Relaxed structures from a DFT study of As on P's site at the intrinsic stacking fault on (111) in InP (F-43m)

They can include metastable forms, forms that only their symmetry keeps from distorting, and reference structures, such as a clean host or a free molecule. Many lattices were held, and may come from another functional. Learned potentials proposed many of the starting structures, and made any amorphous part.

A periodic cell with the fault and a point defect at one site (1 As, 96 In and 95 P atoms), relaxed in r2SCAN:
192
Lattice="12.6145 -7.283 0 0 14.566 0 0 0 27.4822" pbc="T T T"
P 6.304 -3.64 2.563
P 10.512 -3.642 2.564
P 0 0 2.564
P 4.205 0 2.563
P 8.41 0 2.567
P 2.103 3.641 2.564
P 6.311 3.643 2.563
P 10.513 3.641 2.564
P 0 7.279 2.563
P 4.205 7.283 2.567
P 8.41 7.283 2.564
P 2.102 10.924 2.563
In 8.407 -4.854 3.417
In 2.103 -1.215 3.42
In 6.307 -1.213 3.423
In 10.512 -1.215 3.423
In 0 2.428 3.42
In 4.208 2.429 3.417
In 8.411 2.428 3.423
In 2.103 6.068 3.423
In 6.308 6.07 3.423
In 10.512 6.069 3.42
In 0 9.707 3.417
In 4.204 9.711 3.423
P 8.405 -4.852 5.991
P 2.103 -1.215 5.995
P 6.307 -1.213 5.999
P 10.513 -1.216 5.999
P 0.001 2.427 5.995
P 4.212 2.43 5.99
P 8.412 2.428 5.999
P 2.104 6.067 5.999
P 6.309 6.07 5.999
P 10.513 6.068 5.995
P 0.001 9.703 5.991
P 4.204 9.711 5.999
In 10.507 -6.066 6.842
In 2.11 1.217 6.842
In 0.001 12.13 6.843
In 4.205 -2.427 6.857
In 8.409 -2.428 6.856
In 6.309 1.215 6.856
In 10.514 1.212 6.856
In 0.001 4.854 6.856
In 4.207 4.855 6.856
In 8.411 4.856 6.856
In 2.103 8.495 6.856
In 6.307 8.498 6.856
P 10.504 -6.064 9.415
P 4.205 -2.428 9.432
P 8.41 -2.429 9.431
P 2.113 1.219 9.414
P 6.309 1.215 9.43
P 10.514 1.212 9.431
P 0.002 4.854 9.431
P 4.208 4.855 9.43
P 8.412 4.855 9.431
P 2.103 8.496 9.431
P 6.308 8.498 9.431
P 0.001 12.126 9.415
In 0.001 0 10.23
In 6.308 -3.641 10.295
In 10.513 -3.642 10.293
In 4.207 0 10.292
In 8.411 0 10.291
In 2.105 3.641 10.292
In 6.31 3.642 10.295
In 10.514 3.64 10.292
In 0.002 7.281 10.295
In 4.206 7.283 10.291
In 8.411 7.283 10.292
In 2.104 10.924 10.293
P 6.305 -3.64 12.876
P 10.505 -3.629 12.874
As 0.002 0 12.868
P 4.221 0 12.873
P 8.411 -0.001 12.872
P 6.311 3.642 12.876
P 10.506 3.627 12.874
P 2.112 3.654 12.873
P 0.001 7.279 12.876
P 4.206 7.283 12.871
P 8.396 7.283 12.873
P 2.111 10.911 12.874
In 4.203 -2.427 13.738
In 8.404 -2.423 13.737
In 6.318 1.216 13.736
In 10.511 1.204 13.737
In 0.001 4.852 13.738
In 4.213 4.861 13.736
In 8.413 4.856 13.738
In 2.105 8.487 13.737
In 6.299 8.499 13.737
In 10.471 -6.046 13.753
In 2.147 1.239 13.754
In 0.001 12.088 13.754
P 10.504 -6.064 16.331
P 4.203 -2.427 16.319
P 8.408 -2.426 16.318
P 2.111 1.218 16.33
P 6.309 1.215 16.318
P 10.512 1.211 16.318
P 0.001 4.852 16.319
P 4.207 4.856 16.318
P 8.412 4.856 16.319
P 2.103 8.494 16.318
P 6.306 8.498 16.318
P 0.001 12.128 16.331
In 6.306 -3.641 17.174
In 10.51 -3.637 17.181
In 0 0 17.162
In 4.211 0 17.18
In 8.41 0 17.176
In 2.106 3.646 17.18
In 6.309 3.642 17.174
In 10.51 3.637 17.181
In 0.001 7.281 17.174
In 4.205 7.283 17.176
In 8.405 7.282 17.18
In 2.106 10.92 17.181
P 6.307 -3.642 19.75
P 0 0 19.741
P 6.307 3.642 19.75
P -0.001 7.282 19.75
P 10.511 -3.64 19.754
P 4.207 0 19.754
P 8.409 0 19.751
P 2.103 3.643 19.754
P 10.51 3.64 19.754
P 4.205 7.282 19.75
P 8.407 7.282 19.754
P 2.103 10.922 19.754
In 8.409 -4.855 20.609
In 2.101 -1.213 20.604
In 6.308 -1.215 20.61
In 10.512 -1.212 20.61
In 0 2.426 20.605
In 4.206 2.428 20.609
In 8.408 2.427 20.61
In 2.102 6.071 20.61
In 6.306 6.068 20.61
In 10.514 6.07 20.605
In 0 9.709 20.609
In 4.206 9.709 20.609
P 8.408 -4.855 23.184
P 2.101 -1.213 23.18
P 6.307 -1.214 23.184
P 10.511 -1.213 23.184
P 0 2.426 23.18
P 4.205 2.428 23.184
P 8.409 2.427 23.184
P 2.102 6.069 23.184
P 6.306 6.069 23.184
P 10.513 6.07 23.18
P -0.001 9.71 23.184
P 4.205 9.71 23.184
In 10.512 -6.069 24.039
In 4.203 -2.427 24.038
In 8.41 -2.427 24.042
In 2.102 1.214 24.039
In 6.307 1.213 24.042
In 10.511 1.214 24.042
In -0.001 4.854 24.038
In 4.204 4.856 24.042
In 8.411 4.856 24.038
In 2.102 8.497 24.041
In 6.307 8.496 24.041
In 0 12.138 24.039
P 10.512 -6.069 26.614
P 4.203 -2.427 26.612
P 8.409 -2.427 26.616
P 2.102 1.214 26.614
P 6.307 1.214 26.616
P 10.512 1.213 26.616
P 0 4.853 26.613
P 4.205 4.855 26.616
P 8.411 4.856 26.613
P 2.102 8.496 26.616
P 6.306 8.497 26.616
P 0 12.138 26.614
In 6.305 -3.641 27.471
In 10.512 -3.642 27.471
In 0 0 27.472
In 4.205 0 27.471
In 8.41 0 27.474
In 2.102 3.641 27.471
In 6.309 3.642 27.471
In 10.512 3.642 27.471
In 0 7.281 27.471
In 4.205 7.283 27.474
In 8.41 7.283 27.471
In 2.102 10.924 27.471

A periodic cell with the fault and a point defect at one site (1 As, 96 In and 95 P atoms), relaxed in r2SCAN:
192
Lattice="12.6145 -7.283 0 0 14.566 0 0 0 27.4822" pbc="T T T"
P 6.306 -3.642 2.565
P 10.512 -3.642 2.567
P 0 0 2.566
P 4.204 0 2.565
P 8.409 0 2.565
P 2.102 3.641 2.565
P 6.307 3.641 2.567
P 10.512 3.641 2.564
P -0.001 7.282 2.565
P 4.205 7.282 2.564
P 8.41 7.283 2.564
P 2.102 10.925 2.567
In 8.408 -4.855 3.422
In 2.102 -1.213 3.423
In 6.307 -1.214 3.422
In 10.511 -1.214 3.422
In 0 2.428 3.423
In 4.204 2.428 3.423
In 8.41 2.428 3.422
In 2.102 6.069 3.422
In 6.308 6.07 3.422
In 10.512 6.069 3.422
In 0 9.709 3.422
In 4.204 9.71 3.422
P 8.407 -4.854 5.996
P 2.102 -1.214 5.998
P 6.307 -1.214 5.998
P 10.51 -1.213 5.997
P 0 2.428 5.998
P 4.205 2.427 5.998
P 8.411 2.428 5.997
P 2.102 6.069 5.997
P 6.309 6.07 5.997
P 10.512 6.069 5.997
P 0 9.708 5.996
P 4.204 9.709 5.997
In 10.51 -6.068 6.852
In 8.409 -2.428 6.856
In 12.613 -2.427 6.853
In 2.102 1.214 6.856
In 6.309 1.215 6.852
In 10.512 1.214 6.856
In 4.207 4.856 6.852
In 8.41 4.856 6.856
In 2.102 8.496 6.856
In 6.307 8.497 6.856
In 0 12.136 6.852
In 4.205 12.136 6.852
P 10.508 -6.067 9.425
P 8.411 -2.428 9.431
P 12.612 -2.425 9.426
P 2.103 1.214 9.431
P 6.312 1.216 9.426
P 10.513 1.214 9.431
P 4.209 4.858 9.426
P 8.41 4.856 9.43
P 2.103 8.498 9.431
P 6.308 8.497 9.431
P 0 12.134 9.425
P 4.206 12.135 9.426
In 6.309 -3.641 10.293
In 10.513 -3.641 10.293
In 4.211 -0.003 10.28
In 8.411 0 10.292
In 2.103 3.648 10.281
In 6.308 3.642 10.293
In 10.512 3.642 10.292
In 0.001 7.284 10.293
In 4.206 7.284 10.292
In 8.41 7.283 10.292
In 12.609 7.28 10.279
In 2.103 10.925 10.293
P 6.309 -3.642 12.873
P 10.514 -3.642 12.875
P 4.215 -0.005 12.858
P 8.411 -0.001 12.873
P 6.307 3.641 12.874
P 10.512 3.641 12.873
P 2.104 3.653 12.858
P 0.001 7.284 12.873
P 4.205 7.284 12.873
P 8.409 7.283 12.873
P 12.606 7.278 12.857
P 2.103 10.926 12.874
In 10.513 -6.07 13.734
In 4.207 -2.427 13.734
In 8.411 -2.428 13.735
In 2.103 1.214 13.676
In 6.309 1.213 13.734
In 10.513 1.214 13.733
In 0.001 4.857 13.734
In 4.205 4.856 13.734
In 8.41 4.855 13.735
In 2.103 8.498 13.735
In 6.307 8.497 13.734
In 0 12.14 13.733
P 8.413 -2.428 16.316
P 12.608 -2.414 16.316
As 2.104 1.214 16.313
P 6.323 1.213 16.315
P 10.513 1.214 16.314
P 12.607 4.843 16.315
P 4.213 4.869 16.316
P 8.408 4.854 16.316
P 2.104 8.5 16.316
P 6.308 8.497 16.314
P 10.497 8.496 16.315
P 4.214 12.126 16.315
In 6.315 -3.647 17.174
In 10.514 -3.642 17.173
In 4.25 -0.025 17.193
In 8.42 -0.003 17.174
In 6.306 3.64 17.174
In 10.506 3.636 17.173
In 2.103 3.692 17.193
In 0 7.292 17.174
In 4.207 7.292 17.174
In 8.402 7.28 17.173
In 12.572 7.258 17.192
In 2.103 10.927 17.173
P 6.309 -3.642 19.75
P 10.511 -3.642 19.748
P 8.41 -0.002 19.75
P 6.308 3.642 19.748
P 10.511 3.641 19.749
P 8.409 7.281 19.749
P 2.102 10.924 19.748
P 4.213 -0.005 19.764
P 2.102 3.65 19.764
P 0 7.284 19.75
P 4.204 7.284 19.75
P 12.607 7.278 19.763
In 12.612 -4.854 20.607
In 6.314 -1.218 20.618
In 10.513 -1.214 20.607
In 4.207 2.429 20.607
In 8.41 2.426 20.607
In 2.102 6.077 20.618
In 6.306 6.07 20.607
In 10.506 6.065 20.617
In -0.001 9.711 20.607
In 4.206 9.712 20.607
In 8.41 9.709 20.607
In 2.102 13.35 20.607
P 8.41 -4.856 23.182
P 2.102 -1.214 23.183
P 6.31 -1.216 23.191
P 10.512 -1.215 23.182
P 0 2.427 23.183
P 4.205 2.428 23.183
P 8.409 2.427 23.182
P 2.102 6.072 23.191
P 6.306 6.068 23.182
P 10.509 6.067 23.19
P 0 9.711 23.182
P 4.204 9.711 23.182
In 10.511 -6.069 24.041
In 4.204 -2.428 24.042
In 8.413 -2.43 24.044
In 2.103 1.214 24.04
In 6.307 1.214 24.041
In 10.512 1.214 24.039
In -0.001 4.854 24.042
In 4.205 4.855 24.041
In 8.407 4.854 24.043
In 2.102 8.5 24.044
In 6.307 8.496 24.039
In 0 12.138 24.041
P 10.512 -6.069 26.616
P 4.204 -2.428 26.616
P 8.411 -2.429 26.618
P 2.102 1.214 26.615
P 6.307 1.214 26.616
P 10.512 1.214 26.614
P -0.001 4.854 26.616
P 4.205 4.855 26.616
P 8.408 4.855 26.617
P 2.102 8.498 26.618
P 6.307 8.497 26.614
P 0 12.138 26.616
In 6.307 -3.642 27.472
In 10.513 -3.642 27.475
In 0 0 27.473
In 4.205 0 27.473
In 8.409 0 27.472
In 2.102 3.641 27.473
In 6.307 3.641 27.475
In 10.512 3.641 27.472
In -0.001 7.283 27.472
In 4.205 7.283 27.472
In 8.409 7.283 27.472
In 2.102 10.925 27.475

A periodic cell with the fault and a point defect at one site (1 As, 96 In and 95 P atoms), relaxed in r2SCAN:
192
Lattice="12.6145 -7.283 0 0 14.566 0 0 0 27.4822" pbc="T T T"
P 6.306 -3.641 2.565
P 10.506 -3.639 2.558
P -0.001 0 2.563
P 4.204 0 2.563
P 8.408 0.001 2.565
P 2.102 3.641 2.563
P 6.312 3.644 2.556
P 10.513 3.642 2.565
P -0.001 7.282 2.565
P 4.205 7.282 2.564
P 8.41 7.284 2.565
P 2.102 10.918 2.558
In 8.409 -4.855 3.422
In 12.608 -4.852 3.411
In 6.306 -1.214 3.422
In 10.51 -1.213 3.422
In 4.211 2.432 3.411
In 8.41 2.428 3.422
In 2.102 6.069 3.422
In 6.308 6.069 3.421
In 10.512 6.069 3.423
In 0 9.71 3.422
In 4.204 9.709 3.422
In 2.102 13.345 3.411
P 8.41 -4.855 5.998
P 12.605 -4.849 5.985
P 6.308 -1.214 5.998
P 10.512 -1.214 5.998
P 4.215 2.434 5.984
P 8.41 2.428 5.997
P 2.103 6.071 5.998
P 6.308 6.069 5.997
P 10.511 6.069 5.999
P 0.001 9.711 5.998
P 4.205 9.711 5.998
P 2.102 13.342 5.985
In 2.103 1.215 6.795
In 10.512 -6.07 6.856
In 4.207 -2.427 6.856
In 8.411 -2.428 6.858
In 6.308 1.213 6.855
In 10.512 1.214 6.854
In 0.001 4.858 6.856
In 4.205 4.857 6.856
In 8.409 4.855 6.858
In 12.613 4.856 6.857
In 2.102 8.498 6.858
In 6.308 8.497 6.853
P 8.412 -2.428 9.433
P 12.607 -2.415 9.431
As 2.105 1.214 9.425
P 6.324 1.215 9.431
P 10.513 1.214 9.428
P 12.609 4.842 9.432
P 4.214 4.869 9.431
P 8.409 4.855 9.433
P 2.103 8.499 9.433
P 6.309 8.498 9.428
P 10.498 8.499 9.431
P 4.212 12.126 9.431
In 10.514 -3.641 10.298
In 4.25 -0.024 10.312
In 8.42 -0.001 10.295
In 6.307 3.642 10.297
In 10.507 3.636 10.295
In 2.103 3.692 10.311
In -0.001 7.292 10.296
In 4.209 7.293 10.295
In 8.402 7.281 10.295
In 12.573 7.259 10.311
In 2.103 10.926 10.298
In 6.314 10.919 10.295
P 6.31 -3.642 12.877
P 10.514 -3.642 12.878
P 4.214 -0.004 12.888
P 8.412 0 12.876
P 6.307 3.641 12.878
P 10.512 3.641 12.876
P 2.103 3.652 12.888
P 0.001 7.285 12.877
P 4.206 7.285 12.876
P 8.409 7.283 12.876
P 12.607 7.278 12.888
P 2.104 10.926 12.878
In 10.508 -6.068 13.743
In 8.411 -2.428 13.738
In 12.612 -2.423 13.744
In 2.103 1.214 13.725
In 6.313 1.215 13.743
In 10.513 1.214 13.739
In 4.209 4.86 13.743
In 8.41 4.855 13.737
In 2.103 8.498 13.737
In 6.308 8.497 13.739
In -0.001 12.134 13.743
In 4.208 12.134 13.744
P 10.511 -6.068 16.322
P 4.206 -2.429 16.323
P 8.41 -2.427 16.318
P 2.103 1.214 16.309
P 6.31 1.215 16.322
P 10.513 1.214 16.319
P -0.001 4.857 16.323
P 4.207 4.857 16.322
P 8.411 4.856 16.318
P 2.103 8.496 16.318
P 6.308 8.497 16.319
P 0.001 12.137 16.322
In 6.309 -3.642 17.177
In 10.511 -3.64 17.177
In 0.002 0.001 17.171
In 4.204 0.001 17.17
In 8.411 0 17.176
In 2.103 3.64 17.171
In 6.31 3.643 17.177
In 10.512 3.641 17.176
In 0.001 7.284 17.177
In 4.206 7.284 17.176
In 8.409 7.283 17.176
In 2.103 10.923 17.177
P 0.001 0.001 19.746
P 4.204 0.001 19.746
P 2.102 3.64 19.746
P 6.307 -3.642 19.751
P 10.511 -3.641 19.751
P 8.41 0 19.75
P 6.308 3.642 19.751
P 10.512 3.641 19.75
P 0 7.283 19.751
P 4.205 7.283 19.75
P 8.409 7.283 19.75
P 2.102 10.924 19.751
In 8.41 -4.856 20.608
In 2.103 -1.213 20.606
In 6.306 -1.213 20.604
In 10.512 -1.214 20.608
In 0 2.427 20.606
In 4.205 2.427 20.606
In 8.41 2.427 20.608
In 2.103 6.068 20.604
In 6.307 6.069 20.608
In 10.513 6.07 20.604
In 0 9.711 20.608
In 4.205 9.711 20.608
P 8.409 -4.856 23.183
P 2.102 -1.214 23.181
P 6.305 -1.214 23.179
P 10.511 -1.214 23.183
P 0 2.427 23.181
P 4.204 2.427 23.181
P 8.41 2.427 23.183
P 2.102 6.067 23.179
P 6.307 6.069 23.183
P 10.513 6.07 23.179
P -0.001 9.71 23.183
P 4.205 9.71 23.183
In 10.512 -6.069 24.038
In 4.204 -2.428 24.038
In 8.408 -2.427 24.037
In 2.102 1.214 24.039
In 6.307 1.213 24.038
In 10.511 1.214 24.041
In 0 4.855 24.038
In 4.204 4.855 24.038
In 8.411 4.856 24.037
In 2.102 8.495 24.037
In 6.307 8.496 24.041
In 0 12.138 24.038
P 10.512 -6.069 26.613
P 4.204 -2.428 26.613
P 8.406 -2.426 26.612
P 2.102 1.213 26.614
P 6.306 1.213 26.612
P 10.511 1.213 26.616
P -0.001 4.855 26.613
P 4.204 4.855 26.612
P 8.412 4.857 26.611
P 2.102 8.493 26.612
P 6.307 8.496 26.616
P 0 12.138 26.613
In 6.306 -3.642 27.472
In 10.509 -3.64 27.466
In -0.001 -0.001 27.47
In 4.205 -0.001 27.47
In 8.408 0 27.472
In 2.102 3.642 27.47
In 6.309 3.643 27.465
In 10.512 3.642 27.472
In -0.001 7.282 27.472
In 4.205 7.282 27.471
In 8.41 7.283 27.472
In 2.102 10.921 27.466

A periodic cell with the fault and a point defect at one site (1 As, 96 In and 95 P atoms), relaxed in r2SCAN:
192
Lattice="12.6145 -7.283 0 0 14.566 0 0 0 27.4822" pbc="T T T"
P 6.309 -3.642 2.565
P 10.504 -3.629 2.565
As 0.002 -0.001 2.562
P 4.22 0.001 2.564
P 8.41 0 2.563
P 6.306 3.641 2.565
P 10.505 3.628 2.565
P 2.11 3.655 2.565
P 0 7.285 2.565
P 4.205 7.283 2.563
P 8.395 7.284 2.565
P 2.109 10.911 2.564
In 8.41 -4.855 3.426
In 2.147 -1.239 3.443
In 6.316 -1.216 3.425
In 10.51 -1.205 3.424
In 4.204 2.428 3.426
In 8.403 2.422 3.425
In 0 2.478 3.442
In 10.469 6.044 3.442
In 2.105 6.078 3.425
In 6.299 6.067 3.425
In 0 9.711 3.426
In 4.212 9.705 3.425
P 8.41 -4.854 6.001
P 2.111 -1.218 6.015
P 6.308 -1.215 6.001
P 10.513 -1.212 6.001
P 0 2.437 6.014
P 4.205 2.429 6
P 8.408 2.428 6.001
P 2.102 6.071 6.001
P 6.307 6.068 6.001
P 10.505 6.065 6.014
P 0 9.71 6
P 4.207 9.71 6.001
In 10.511 -6.068 6.858
In 4.212 -2.431 6.869
In 8.411 -2.426 6.859
In 2.104 1.215 6.858
In 6.307 1.213 6.859
In 10.511 1.215 6.858
In 0.001 4.863 6.869
In 4.204 4.857 6.858
In 8.404 4.852 6.869
In 2.104 8.498 6.859
In 6.308 8.496 6.859
In 0 12.137 6.858
P 10.513 -6.069 9.434
P 4.208 -2.429 9.441
P 8.411 -2.427 9.433
P 2.103 1.214 9.434
P 6.307 1.214 9.433
P 10.512 1.215 9.433
P 0 4.859 9.441
P 4.205 4.855 9.433
P 8.407 4.854 9.441
P 2.103 8.497 9.433
P 6.308 8.497 9.433
P 0 12.139 9.434
In 6.311 -3.643 10.299
In 10.512 -3.641 10.296
In 0.001 0 10.296
In 4.205 0.001 10.296
In 8.41 0 10.295
In 2.103 3.642 10.296
In 6.305 3.64 10.299
In 10.513 3.642 10.296
In 0.001 7.287 10.299
In 4.206 7.283 10.295
In 8.41 7.284 10.296
In 2.103 10.924 10.296
P 6.308 -3.642 12.878
P 10.512 -3.641 12.877
P 0 0.001 12.876
P 4.205 0.001 12.876
P 8.41 0.001 12.875
P 2.103 3.642 12.876
P 6.306 3.641 12.878
P 10.513 3.642 12.876
P 0 7.285 12.878
P 4.205 7.283 12.875
P 8.41 7.284 12.876
P 2.102 10.925 12.876
In 10.512 -6.069 13.737
In 4.205 -2.427 13.735
In 8.41 -2.427 13.737
In 2.102 1.214 13.737
In 6.307 1.213 13.737
In 10.511 1.215 13.737
In 0 4.856 13.735
In 4.204 4.856 13.737
In 8.41 4.856 13.735
In 2.103 8.498 13.737
In 6.307 8.496 13.737
In 0 12.139 13.737
P 10.512 -6.068 16.317
P 4.204 -2.426 16.315
P 8.41 -2.426 16.317
P 2.102 1.215 16.317
P 6.308 1.215 16.317
P 10.512 1.215 16.317
P 0 4.856 16.315
P 4.205 4.857 16.317
P 8.41 4.857 16.315
P 2.103 8.498 16.317
P 6.307 8.498 16.317
P 0 12.139 16.317
In 6.306 -3.64 17.17
In 10.512 -3.64 17.172
In 0 0.001 17.173
In 4.205 0.001 17.171
In 8.41 0.001 17.174
In 2.102 3.643 17.172
In 6.308 3.643 17.171
In 10.512 3.643 17.171
In 0 7.283 17.171
In 4.205 7.284 17.173
In 8.409 7.284 17.172
In 2.103 10.926 17.171
P 6.304 -3.639 19.744
P 10.511 -3.64 19.746
P 0 0.002 19.747
P 4.205 0.002 19.746
P 8.409 0.002 19.748
P 2.102 3.643 19.746
P 6.309 3.644 19.745
P 10.512 3.643 19.746
P 0 7.282 19.745
P 4.204 7.284 19.748
P 8.409 7.285 19.746
P 2.102 10.926 19.746
In 8.407 -4.852 20.599
In 2.103 -1.212 20.602
In 6.307 -1.212 20.604
In 10.512 -1.212 20.605
In 0 2.43 20.603
In 4.207 2.431 20.599
In 8.41 2.429 20.605
In 2.102 6.07 20.605
In 6.307 6.071 20.605
In 10.511 6.071 20.603
In 0 9.709 20.599
In 4.204 9.712 20.604
P 8.404 -4.851 23.173
P 2.102 -1.212 23.177
P 6.306 -1.212 23.18
P 10.511 -1.213 23.18
P 0 2.429 23.178
P 4.21 2.433 23.173
P 8.41 2.429 23.18
P 2.102 6.07 23.18
P 6.308 6.071 23.18
P 10.512 6.071 23.178
P -0.001 9.706 23.173
P 4.204 9.712 23.18
In 10.505 -6.064 24.026
In 4.204 -2.426 24.037
In 8.409 -2.425 24.038
In 2.109 1.219 24.026
In 6.308 1.216 24.037
In 10.511 1.215 24.038
In 0 4.856 24.037
In 4.205 4.858 24.038
In 8.41 4.857 24.037
In 2.102 8.498 24.037
In 6.306 8.499 24.038
In 0 12.132 24.026
P 10.502 -6.062 26.599
P 4.205 -2.427 26.612
P 8.409 -2.427 26.613
P 2.111 1.221 26.599
P 6.307 1.215 26.613
P 10.512 1.215 26.613
P 0 4.858 26.613
P 4.205 4.857 26.613
P 8.409 4.856 26.613
P 2.102 8.498 26.612
P 6.307 8.498 26.613
P -0.001 12.128 26.599
In 0 0.001 27.412
In 6.307 -3.64 27.472
In 10.513 -3.639 27.471
In 4.205 0 27.47
In 8.409 0.001 27.469
In 2.101 3.644 27.471
In 6.306 3.642 27.472
In 10.51 3.643 27.471
In 0 7.286 27.472
In 4.205 7.284 27.469
In 8.409 7.283 27.471
In 2.104 10.926 27.47

A periodic cell with the fault and a point defect at one site (1 As, 96 In and 95 P atoms), relaxed in r2SCAN:
192
Lattice="12.6145 -7.283 0 0 14.566 0 0 0 27.4822" pbc="T T T"
In 4.25 -0.024 0.009
In 2.104 3.692 0.009
In 12.573 7.26 0.008
P 6.309 -3.641 2.567
P 10.512 -3.641 2.567
P 4.213 -0.004 2.581
P 8.411 -0.001 2.567
P 6.309 3.643 2.566
P 10.512 3.642 2.567
P 2.103 3.651 2.581
P 0.001 7.285 2.567
P 4.205 7.285 2.567
P 8.41 7.283 2.567
P 12.608 7.28 2.58
P 2.103 10.924 2.567
In 8.41 -4.856 3.425
In 6.314 -1.217 3.435
In 10.514 -1.213 3.425
In -0.001 2.429 3.425
In 4.208 2.43 3.425
In 8.411 2.427 3.425
In 2.103 6.077 3.435
In 6.307 6.071 3.424
In 10.507 6.066 3.435
In -0.001 9.712 3.425
In 4.207 9.712 3.425
In 2.103 13.351 3.425
P 8.411 -4.855 6
P 2.103 -1.214 6.001
P 6.311 -1.215 6.008
P 10.513 -1.214 6
P 0.001 2.428 6.001
P 4.205 2.428 6.001
P 8.41 2.428 6
P 2.103 6.073 6.008
P 6.307 6.069 6
P 10.51 6.068 6.008
P 0 9.712 6.001
P 4.205 9.712 6
In 10.513 -6.069 6.859
In 4.205 -2.427 6.859
In 8.413 -2.429 6.862
In 2.103 1.214 6.858
In 6.308 1.215 6.859
In 10.513 1.214 6.857
In 0 4.856 6.86
In 4.206 4.856 6.859
In 8.407 4.854 6.862
In 2.103 8.501 6.861
In 6.308 8.498 6.857
In 0.001 12.139 6.859
P 10.513 -6.069 9.434
P 4.204 -2.428 9.433
P 8.411 -2.428 9.435
P 2.102 1.214 9.433
P 6.307 1.215 9.433
P 10.512 1.214 9.431
P 0 4.855 9.434
P 4.205 4.855 9.433
P 8.409 4.855 9.435
P 2.102 8.498 9.435
P 6.307 8.497 9.431
P 0 12.139 9.434
In 6.307 -3.642 10.294
In 10.513 -3.641 10.297
In 0 0 10.295
In 4.205 0 10.294
In 8.41 0.001 10.294
In 2.103 3.642 10.295
In 6.307 3.642 10.297
In 10.512 3.641 10.294
In 0 7.283 10.294
In 4.206 7.283 10.294
In 8.41 7.284 10.294
In 2.102 10.925 10.296
P 6.306 -3.642 12.874
P 10.512 -3.641 12.876
P 0 0 12.876
P 4.204 0 12.875
P 8.409 0.001 12.874
P 2.102 3.641 12.875
P 6.307 3.642 12.877
P 10.512 3.641 12.874
P -0.001 7.283 12.874
P 4.205 7.283 12.874
P 8.409 7.284 12.874
P 2.102 10.924 12.876
In 10.511 -6.069 13.735
In 4.204 -2.428 13.735
In 8.408 -2.427 13.733
In 2.102 1.214 13.736
In 6.307 1.214 13.734
In 10.511 1.214 13.736
In 0 4.856 13.735
In 4.204 4.856 13.735
In 8.41 4.856 13.734
In 2.102 8.495 13.733
In 6.307 8.497 13.735
In -0.001 12.138 13.735
P 10.511 -6.069 16.315
P 4.205 -2.428 16.315
P 8.407 -2.426 16.313
P 2.102 1.214 16.316
P 6.307 1.214 16.315
P 10.512 1.214 16.316
P -0.001 4.856 16.315
P 4.205 4.856 16.315
P 8.412 4.857 16.313
P 2.102 8.494 16.313
P 6.307 8.497 16.316
P -0.001 12.138 16.315
In 6.307 -3.641 17.172
In 10.509 -3.64 17.166
In -0.001 0 17.171
In 4.205 0 17.169
In 8.409 0.001 17.172
In 2.102 3.642 17.17
In 6.31 3.643 17.166
In 10.512 3.642 17.172
In 0 7.283 17.172
In 4.205 7.283 17.172
In 8.409 7.284 17.172
In 2.102 10.922 17.166
P 6.306 -3.641 19.747
P 10.506 -3.638 19.74
P 0 0 19.745
P 4.205 0 19.744
P 8.409 0.001 19.747
P 2.102 3.642 19.745
P 6.312 3.645 19.74
P 10.513 3.642 19.747
P 0 7.282 19.747
P 4.205 7.283 19.747
P 8.41 7.284 19.747
P 2.102 10.918 19.739
In 8.409 -4.854 20.604
In 12.608 -4.851 20.593
In 6.307 -1.213 20.603
In 10.511 -1.213 20.604
In 4.211 2.432 20.592
In 8.41 2.429 20.604
In 2.102 6.069 20.604
In 6.308 6.07 20.604
In 10.512 6.07 20.604
In 0 9.71 20.604
In 4.205 9.71 20.604
In 2.103 13.345 20.592
P 8.41 -4.854 23.18
P 12.605 -4.849 23.166
P 6.308 -1.213 23.179
P 10.512 -1.214 23.18
P 4.214 2.434 23.165
P 8.41 2.429 23.179
P 2.103 6.07 23.18
P 6.308 6.07 23.18
P 10.512 6.069 23.18
P 0.001 9.71 23.18
P 4.205 9.712 23.179
P 2.103 13.342 23.165
In 10.511 -6.07 24.038
In 4.207 -2.426 24.038
In 8.41 -2.427 24.039
In 2.103 1.214 23.979
In 6.308 1.213 24.037
In 10.512 1.214 24.036
In 0.002 4.857 24.038
In 4.204 4.857 24.038
In 8.41 4.856 24.039
In 2.103 8.498 24.039
In 6.307 8.497 24.036
In -0.001 12.139 24.037
P 8.412 -2.428 26.614
P 12.608 -2.414 26.614
As 2.105 1.214 26.61
P 6.323 1.215 26.613
P 10.513 1.215 26.612
P 12.609 4.843 26.613
P 4.213 4.868 26.614
P 8.409 4.855 26.614
P 2.103 8.499 26.614
P 6.308 8.498 26.612
P 10.498 8.499 26.614
P 4.212 12.126 26.614
In 6.315 -3.647 27.474
In 10.513 -3.641 27.474
In 8.419 -0.002 27.473
In 6.308 3.642 27.474
In 10.506 3.637 27.473
In -0.001 7.293 27.474
In 4.208 7.292 27.473
In 8.402 7.281 27.473
In 2.103 10.926 27.474
